Relaxed structures from a DFT study of a free-standing (10-10) film of 7 cation layers cut from α (corundum, R-3c) Ga2O3; indexed on a 5.0 × 5.0 × 13.4 Å cell, bare

They can include metastable forms, forms that only their symmetry keeps from distorting, and reference structures, such as a clean host or a free molecule. Many lattices were held, and may come from another functional. Learned potentials proposed many of the starting structures, and made any amorphous part.

A film (28 Ga and 42 O atoms), relaxed in r2SCAN+rVV10:
70
Lattice="4.9907 0 0 0 13.4373 0 0 0 24" pbc="T T F"
O 3.175 12.375 7.014
O 3.847 3.306 7.274
O 0.855 9.983 7.415
O 1.331 5.733 7.466
Ga 2.448 4.255 7.826
O 4.245 7.712 7.774
Ga 2.281 10.964 7.762
Ga 2.299 0.269 7.857
O 0.617 0.991 7.891
Ga 2.584 7.051 7.932
Ga 4.781 2.595 8.69
Ga 0.004 9.277 8.881
O 3.347 5.552 9.029
Ga 0.073 6.444 9.035
O 3.389 1.096 9.14
O 1.582 12.308 9.113
O 1.513 3.321 9.15
O 1.498 7.849 9.176
O 3.279 10.115 9.173
Ga 4.971 13.313 9.369
O 3.912 3.334 10.4
O 4.215 7.854 10.422
O 0.971 10.063 10.531
O 0.709 1.117 10.631
Ga 2.397 1.976 10.564
Ga 2.512 4.795 10.604
O 0.778 5.58 10.612
Ga 2.512 8.713 10.568
Ga 2.438 11.473 10.609
O 4.143 12.313 10.737
O 1.743 3.378 11.841
Ga 4.971 4.14 11.808
O 3.22 10.09 11.88
O 3.516 5.628 11.962
Ga 4.955 7.075 12.004
Ga 4.98 10.852 12.001
O 1.43 12.298 12.042
O 1.725 7.836 12.124
Ga 4.965 0.349 12.197
O 3.202 1.11 12.162
O 0.803 5.613 13.267
Ga 2.549 2.512 13.439
O 4.236 3.371 13.373
Ga 2.507 6.452 13.394
Ga 2.432 9.213 13.436
O 4.167 12.345 13.392
Ga 2.434 13.129 13.401
O 3.973 7.863 13.473
O 1.033 1.155 13.603
O 0.729 10.074 13.583
Ga 4.966 4.612 14.636
O 1.665 7.81 14.83
O 3.447 10.076 14.829
O 3.432 1.167 14.853
O 1.557 3.393 14.862
O 3.364 5.618 14.891
Ga 4.872 11.481 14.967
O 1.598 12.373 14.976
Ga 4.94 8.647 15.124
Ga 0.165 1.893 15.312
O 4.329 3.496 16.112
Ga 2.647 4.218 16.145
Ga 2.361 10.875 16.072
Ga 2.497 0.233 16.178
Ga 2.663 6.961 16.24
O 0.7 10.213 16.23
O 3.613 12.192 16.538
O 4.089 7.942 16.59
O 1.097 1.182 16.728
O 1.769 5.549 16.986

A film (28 Ga and 42 O atoms), relaxed in r2SCAN+rVV10:
70
Lattice="4.9907 0 0 0 13.4373 0 0 0 24" pbc="T T F"
O 3.21 2.631 6.978
O 1.708 5.642 6.988
O 1.067 10.195 7.229
O 3.527 12.743 7.446
Ga 2.453 4.112 7.635
Ga 2.588 1.018 7.653
Ga 2.685 6.925 7.819
O 4.333 7.728 7.839
Ga 2.42 11.23 7.809
O 0.745 1.115 7.923
Ga 0.137 9.396 8.59
O 3.467 5.446 8.943
Ga 4.856 13.087 8.909
O 3.424 10.163 9.041
O 1.59 7.804 9.053
O 1.55 12.294 9.103
O 1.626 3.481 9.228
O 3.514 1.185 9.302
Ga 0.086 2.376 9.273
Ga 0.01 6.607 9.296
O 1.021 10.014 10.357
Ga 2.544 4.781 10.549
O 4.205 7.819 10.547
Ga 2.534 8.722 10.485
O 0.828 1.201 10.599
O 4.022 3.372 10.584
Ga 2.448 11.565 10.583
O 4.198 12.337 10.619
Ga 2.531 1.978 10.724
O 0.844 5.645 10.707
Ga 4.983 10.845 11.748
O 3.214 10.104 11.78
O 1.79 3.418 11.925
O 3.543 5.602 11.996
O 1.469 12.345 12.001
Ga 0.035 0.31 12.071
Ga 0.024 4.185 12.06
Ga 4.982 7.094 12.122
O 1.754 7.841 12.116
O 3.294 1.128 12.23
O 0.724 10.09 13.329
O 4.165 12.337 13.29
O 0.79 5.631 13.374
Ga 2.525 6.424 13.363
Ga 2.42 9.242 13.384
Ga 2.469 13.176 13.444
O 1.017 1.151 13.536
Ga 2.547 2.514 13.509
O 3.932 7.881 13.549
O 4.249 3.381 13.617
Ga 0.019 11.315 14.614
O 1.535 7.881 14.802
O 3.408 10.109 14.825
O 3.318 1.104 14.904
O 1.518 3.372 14.879
O 1.606 12.334 14.92
Ga 0.088 4.781 14.979
O 3.358 5.669 14.953
Ga 0.043 1.931 15.189
Ga 4.802 8.606 15.261
Ga 2.608 4.191 16.104
Ga 2.465 6.977 16.148
O 0.646 10.191 16.079
Ga 2.33 10.915 16.135
Ga 2.311 0.228 16.295
O 4.268 3.531 16.265
O 1.349 5.511 16.542
O 0.896 1.227 16.649
O 3.871 7.919 16.69
O 3.184 12.233 17.022

A film (28 Ga and 42 O atoms), relaxed in r2SCAN+rVV10:
70
Lattice="4.9907 0 0 0 13.4373 0 0 0 24.1" pbc="T T F"
O 2.96 2.629 6.978
O 0.965 10.192 7.287
O 1.33 5.624 7.509
O 3.442 12.747 7.513
O 4.291 7.644 7.721
Ga 2.485 1.006 7.756
Ga 2.311 4.053 7.828
Ga 2.336 11.209 7.846
Ga 2.659 6.895 7.916
O 0.64 1.118 8.052
Ga 0.086 9.315 8.653
O 3.451 5.339 8.926
Ga 0.117 6.413 9.047
O 1.543 7.854 9.032
O 3.375 10.125 9.034
Ga 4.761 13.048 8.979
O 1.486 12.303 9.139
O 3.428 1.196 9.398
O 1.611 3.387 9.432
Ga 0.036 2.317 9.454
O 4.201 7.759 10.348
Ga 2.55 8.726 10.426
O 1.001 10.032 10.418
Ga 2.386 11.555 10.607
O 4.011 3.357 10.723
Ga 2.551 4.754 10.663
O 0.85 5.636 10.673
O 4.122 12.336 10.683
O 0.773 1.165 10.766
Ga 2.472 1.963 10.86
O 3.243 10.092 11.734
Ga 0.025 7.042 11.902
Ga 4.972 10.883 11.852
O 1.786 7.799 12.038
O 1.786 3.398 12.064
O 3.568 5.598 12.051
O 1.408 12.317 12.051
Ga 4.972 0.315 12.25
Ga 0.026 4.155 12.2
O 3.243 1.105 12.367
Ga 2.472 9.234 13.242
O 0.773 10.032 13.336
O 0.85 5.561 13.429
Ga 2.551 6.443 13.439
O 4.011 7.84 13.379
O 4.122 12.299 13.418
Ga 2.387 13.08 13.495
O 1.001 1.165 13.684
Ga 2.55 2.471 13.676
O 4.202 3.438 13.754
Ga 0.036 8.88 14.648
O 1.611 7.811 14.67
O 3.428 10.002 14.703
O 1.486 12.331 14.963
O 3.376 1.073 15.068
O 1.544 3.344 15.07
Ga 0.117 4.784 15.055
Ga 4.762 11.587 15.122
O 3.451 5.858 15.176
Ga 0.087 1.883 15.449
O 0.641 10.079 16.05
Ga 2.66 4.302 16.186
Ga 2.312 7.144 16.273
Ga 2.486 10.191 16.345
Ga 2.337 13.425 16.255
O 4.291 3.554 16.381
O 1.331 5.574 16.593
O 3.443 11.888 16.589
O 0.966 1.006 16.814
O 2.964 8.568 17.122

A film (28 Ga and 42 O atoms), relaxed in r2SCAN+rVV10:
70
Lattice="4.9907 0 0 0 13.4373 0 0 0 24.2" pbc="T T F"
O 1.951 5.631 6.992
O 1.165 10.179 7.399
O 3.612 2.695 7.584
O 3.629 12.739 7.623
Ga 2.676 0.97 7.9
Ga 2.6 4.186 7.885
O 0.846 1.105 8.025
Ga 2.724 6.96 7.953
O 4.386 7.736 8.028
Ga 2.51 11.233 7.983
Ga 0.201 9.415 8.755
Ga 4.967 2.458 9.214
O 3.455 5.496 9.163
O 1.628 7.785 9.225
O 3.488 10.155 9.217
Ga 4.971 13.135 9.156
O 1.552 3.533 9.314
O 1.63 12.283 9.278
O 3.537 1.079 9.544
Ga 0.012 6.642 9.515
O 1.067 10.004 10.525
O 0.791 1.195 10.671
O 3.966 3.361 10.701
Ga 2.515 4.765 10.737
Ga 2.56 8.711 10.673
O 4.231 7.83 10.765
Ga 2.502 11.556 10.771
O 4.258 12.306 10.813
Ga 2.495 1.946 10.871
O 0.827 5.637 10.895
Ga 0.032 10.831 11.921
O 3.242 10.095 11.964
O 1.752 3.393 12.063
Ga 0.041 0.314 12.203
Ga 4.976 4.158 12.187
O 3.529 5.586 12.173
O 1.499 12.348 12.163
Ga 0.003 7.079 12.334
O 1.767 7.832 12.299
O 3.287 1.124 12.386
O 0.789 5.623 13.544
Ga 2.525 6.413 13.545
O 0.747 10.086 13.504
O 4.184 12.339 13.464
Ga 2.437 9.233 13.568
Ga 2.486 13.172 13.611
O 1.011 1.147 13.681
Ga 2.533 2.505 13.656
O 3.937 7.872 13.744
O 4.232 3.375 13.761
Ga 0.03 11.312 14.783
O 1.51 3.364 15.029
O 1.537 7.874 14.988
O 3.421 10.104 15.009
O 3.31 1.097 15.062
Ga 0.081 4.764 15.133
O 3.356 5.658 15.128
O 1.619 12.329 15.087
Ga 0.035 1.918 15.338
Ga 4.807 8.601 15.458
Ga 2.6 4.172 16.264
Ga 2.466 6.961 16.33
O 0.654 10.191 16.255
Ga 2.339 10.916 16.313
O 4.262 3.511 16.414
Ga 2.307 0.224 16.459
O 1.349 5.492 16.714
O 0.89 1.223 16.802
O 3.868 7.906 16.878
O 3.177 12.237 17.208

A film (28 Ga and 42 O atoms), relaxed in r2SCAN+rVV10:
70
Lattice="4.9907 0 0 0 13.4373 0 0 0 24.1" pbc="T T F"
O 3.045 2.692 7.014
O 1.028 10.22 7.349
O 1.383 5.696 7.538
O 3.495 12.773 7.536
Ga 2.551 1.051 7.751
Ga 2.359 4.124 7.833
O 4.33 7.717 7.838
Ga 2.396 11.243 7.91
O 0.706 1.142 8.039
Ga 2.691 6.961 7.991
Ga 0.131 9.371 8.717
O 3.492 5.404 8.971
Ga 4.825 13.083 8.994
O 1.585 7.893 9.139
O 3.423 10.178 9.125
Ga 0.141 6.49 9.172
O 1.541 12.331 9.197
O 3.492 1.221 9.392
Ga 0.083 2.362 9.431
O 1.65 3.432 9.422
O 4.228 7.801 10.49
O 1.035 10.057 10.47
Ga 2.576 8.756 10.559
O 0.828 1.202 10.735
O 4.047 3.395 10.705
Ga 2.583 4.796 10.666
O 0.884 5.669 10.744
Ga 2.438 11.591 10.678
O 4.186 12.36 10.711
Ga 2.525 1.997 10.838
O 3.239 10.119 11.863
Ga 0.005 10.876 11.855
O 1.821 3.439 12.048
O 3.584 5.635 12.066
Ga 0.016 7.119 12.081
O 1.475 12.36 12.111
Ga 0.041 0.326 12.201
Ga 0.061 4.212 12.172
O 1.778 7.863 12.167
O 3.301 1.144 12.338
O 0.828 5.642 13.439
Ga 2.552 6.461 13.434
O 0.744 10.106 13.432
O 4.177 12.35 13.392
Ga 2.442 9.259 13.453
Ga 2.479 13.191 13.548
Ga 2.577 2.531 13.624
O 3.975 7.899 13.569
O 1.035 1.167 13.656
O 4.277 3.402 13.716
Ga 0.038 11.33 14.723
O 1.587 7.888 14.85
O 3.435 10.119 14.897
O 3.346 1.125 15.012
O 1.548 3.387 14.991
O 3.394 5.69 15.022
O 1.624 12.347 15.023
Ga 0.125 4.803 15.053
Ga 0.073 1.951 15.311
Ga 4.843 8.613 15.282
Ga 2.649 4.228 16.193
Ga 2.509 7.002 16.217
O 0.681 10.183 16.162
Ga 2.362 10.911 16.218
Ga 2.34 0.233 16.394
O 4.306 3.562 16.359
O 1.389 5.547 16.623
O 3.925 7.94 16.732
O 0.923 1.225 16.763
O 3.237 12.23 17.086

A film (28 Ga and 42 O atoms), relaxed in r2SCAN+rVV10:
70
Lattice="4.9907 0 0 0 13.4373 0 0 0 24.7" pbc="T T F"
O 2.016 5.857 6.988
O 3.122 12.927 7.143
O 1.23 10.13 7.545
O 3.479 2.849 7.686
Ga 2.618 1.04 7.922
Ga 2.497 4.39 7.938
Ga 2.416 11.438 7.939
Ga 2.67 7.153 8.059
O 4.322 7.912 8.246
O 0.804 1.257 8.298
Ga 0.147 9.615 8.9
Ga 4.824 2.702 9.106
O 3.547 10.538 9.237
O 1.324 3.838 9.278
O 3.388 5.574 9.285
O 1.58 7.765 9.434
O 1.667 12.35 9.434
O 3.547 1.089 9.593
Ga 4.914 6.729 9.664
Ga 0.207 13.425 9.678
O 3.867 3.364 10.738
O 1.098 10.016 10.687
Ga 2.419 4.813 10.84
Ga 2.64 11.532 10.815
Ga 2.419 8.599 10.942
O 0.852 1.194 11.015
O 4.145 7.844 10.97
Ga 2.604 1.838 11.07
O 0.717 5.676 11.056
O 4.34 12.393 11.066
O 3.343 10.088 12.043
O 1.696 3.388 12.126
Ga 0.148 10.909 12.136
Ga 4.905 4.178 12.186
O 3.406 5.599 12.348
O 1.654 12.319 12.348
Ga 4.905 7.021 12.511
Ga 0.148 0.291 12.561
O 1.696 7.811 12.571
O 3.342 1.112 12.654
O 0.718 5.523 13.64
Ga 2.605 9.361 13.626
O 4.34 12.243 13.631
O 4.146 3.355 13.726
O 0.853 10.005 13.682
Ga 2.419 2.601 13.755
Ga 2.419 6.386 13.856
Ga 2.64 13.105 13.882
O 1.098 1.183 14.01
O 3.868 7.835 13.959
Ga 4.915 4.47 15.032
Ga 0.208 11.211 15.018
O 3.549 10.109 15.103
O 1.582 3.435 15.263
O 1.668 12.286 15.262
O 3.389 5.625 15.411
O 1.325 7.36 15.42
O 3.546 0.662 15.46
Ga 4.825 8.497 15.591
Ga 0.147 1.583 15.798
O 0.806 9.942 16.398
O 4.324 3.287 16.451
Ga 2.672 4.046 16.638
Ga 2.499 6.808 16.759
Ga 2.619 10.159 16.774
Ga 2.417 13.198 16.758
O 3.481 8.35 17.01
O 1.231 1.068 17.152
O 3.126 11.709 17.551
O 2.023 5.342 17.712
